Relaxed crystal structures

Cs2AgYI6 (Fm-3m), relaxed in r2SCAN:
{"group": "Fm-3m", "cell": {"a": 12.094}, "sites": [["Cs", "8c", 0.25, 0.25, 0.25], ["Ag", "4a", 0, 0, 0], ["Y", "4b", 0.5, 0.5, 0.5], ["I", "24e", 0.2504, 0, 0]]}

Cs2AgYCl6 (Fm-3m), relaxed in r2SCAN:
{"group": "Fm-3m", "cell": {"a": 10.722}, "sites": [["Cs", "8c", 0.25, 0.25, 0.25], ["Ag", "4a", 0, 0, 0], ["Y", "4b", 0.5, 0.5, 0.5], ["Cl", "24e", 0.2547, 0, 0]]}

Na2AgYCl6 (R-3), relaxed in r2SCAN:
{"group": "R-3", "cell": {"a": 6.955, "c": 18.629}, "sites": [["Y", "3a", 0, 0, 0], ["Ag", "3b", 0, 0, 0.5], ["Na", "6c", 0, 0, 0.3129], ["Cl", "18f", 0.3013, 0.3328, 0.0782]]}

Na2AgLuCl6 (P21/c), relaxed in r2SCAN:
{"group": "P2_1/n", "cell": {"a": 6.7, "b": 7.185, "c": 10.05, "beta": 91.35}, "sites": [["Lu", "2a", 0, 0, 0], ["Ag", "2d", 0, 0, 0.5], ["Na", "4e", 0.9654, 0.4112, 0.2581], ["Cl", "4e", 0.1449, 0.0573, 0.238], ["Cl", "4e", 0.1691, 0.3044, 0.9228], ["Cl", "4e", 0.3132, 0.819, 0.9327]]}

Na2LuAuCl6 (P21/c), relaxed in r2SCAN:
{"group": "P2_1/n", "cell": {"a": 8.133, "b": 8.222, "c": 8.429, "beta": 96.15}, "sites": [["Lu", "2a", 0, 0, 0], ["Au", "2d", 0, 0, 0.5], ["Na", "4e", 1.0234, 0.4369, 0.2514], ["Cl", "4e", 0.1381, 0.0766, 0.291], ["Cl", "4e", 0.0575, 0.2986, 0.9449], ["Cl", "4e", 0.2925, 0.9277, 0.9381]]}

Li2AgLuCl6 (C2/m), relaxed in r2SCAN:
{"group": "C2/m", "cell": {"a": 6.732, "b": 11.134, "c": 6.507, "beta": 110.99}, "sites": [["Lu", "2a", 0, 0, 0], ["Ag", "2d", 0.5, 0, 0.5], ["Li", "4h", 0, 0.162, 0.5], ["Cl", "4i", 0.7736, 0, 0.2455], ["Cl", "8j", 0.2252, 0.1671, 0.2597]]}

Li2AgLuCl6 (P-31c), relaxed in r2SCAN:
{"group": "P-31c", "cell": {"a": 6.512, "c": 12.258}, "sites": [["Lu", "2c", "1/3", "2/3", 0.25], ["Ag", "2d", "2/3", "1/3", 0.25], ["Li", "2a", 0, 0, 0.25], ["Li", "2b", 0, 0, 0], ["Cl", "12i", 0.3066, 0.3271, 0.1287]]}

Li2AgLuCl6 (C2), relaxed in r2SCAN:
{"group": "C2", "cell": {"a": 6.488, "b": 11.549, "c": 6.403, "beta": 108.72}, "sites": [["Lu", "2a", 0, 0, 0], ["Ag", "2a", 0, 0.3281, 0], ["Li", "2a", 0, 0.6595, 0], ["Li", "2b", 0, 0.4954, 0.5], ["Cl", "4c", 0.7491, 0.0103, 0.2442], ["Cl", "4c", 0.2628, 0.1524, 0.2424], ["Cl", "4c", 0.2363, 0.8413, 0.2495]]}

Li2AgLuCl6 (P312), relaxed in r2SCAN:
{"group": "P312", "cell": {"a": 6.504, "c": 6.098}, "sites": [["Lu", "1c", "1/3", "2/3", 0], ["Ag", "1e", "2/3", "1/3", 0], ["Li", "1a", 0, 0, 0], ["Li", "1f", "2/3", "1/3", 0.5], ["Cl", "6l", 0.3198, 0.3335, 0.2463]]}

Li2LuCuCl6 (P-31c), relaxed in r2SCAN:
{"group": "P-31c", "cell": {"a": 6.313, "c": 12.195}, "sites": [["Lu", "2c", "1/3", "2/3", 0.25], ["Cu", "2d", "2/3", "1/3", 0.25], ["Li", "2a", 0, 0, 0.25], ["Li", "2b", 0, 0, 0], ["Cl", "12i", 0.328, 0.3244, 0.1308]]}

Li2AgLuCl6 (C2/m), relaxed in r2SCAN:
{"group": "C2/m", "cell": {"a": 6.478, "b": 11.271, "c": 6.68, "beta": 108.71}, "sites": [["Lu", "2a", 0, 0, 0], ["Ag", "2d", 0.5, 0, 0.5], ["Li", "4g", 0, 0.3361, 0], ["Cl", "4i", 0.7411, 0, 0.225], ["Cl", "8j", 0.2446, 0.1651, 0.2245]]}

Li2AgLuCl6 (C2), relaxed in r2SCAN:
{"group": "C2", "cell": {"a": 6.7, "b": 11.246, "c": 6.484, "beta": 110.67}, "sites": [["Lu", "2a", 0, 0, 0], ["Ag", "2a", 0, 0.3297, 0], ["Li", "2a", 0, 0.6658, 0], ["Li", "2b", 0, 0.8335, 0.5], ["Cl", "4c", 0.7649, -0.0016, 0.2427], ["Cl", "4c", 0.2651, 0.1581, 0.2354], ["Cl", "4c", 0.2157, 0.8309, 0.2529]]}

Li2LuAuCl6 (P-1), relaxed in r2SCAN:
{"group": "P-1", "cell": {"a": 6.619, "b": 6.823, "c": 7.756, "alpha": 93.75, "beta": 65.03, "gamma": 122.58}, "sites": [["Lu", "1a", 0, 0, 0], ["Au", "1b", 0, 0, 0.5], ["Li", "2i", 0.3167, 0.7085, -0.0121], ["Cl", "2i", 0.1955, 0.2693, 0.2233], ["Cl", "2i", 0.8589, 0.6134, 0.1871], ["Cl", "2i", 0.5308, 0.9238, 0.2]]}

Cs2AgScCl6 (Fm-3m), relaxed in r2SCAN:
{"group": "Fm-3m", "cell": {"a": 10.471}, "sites": [["Cs", "8c", 0.25, 0.25, 0.25], ["Ag", "4a", 0, 0, 0], ["Sc", "4b", 0.5, 0.5, 0.5], ["Cl", "24e", 0.2615, 0, 0]]}
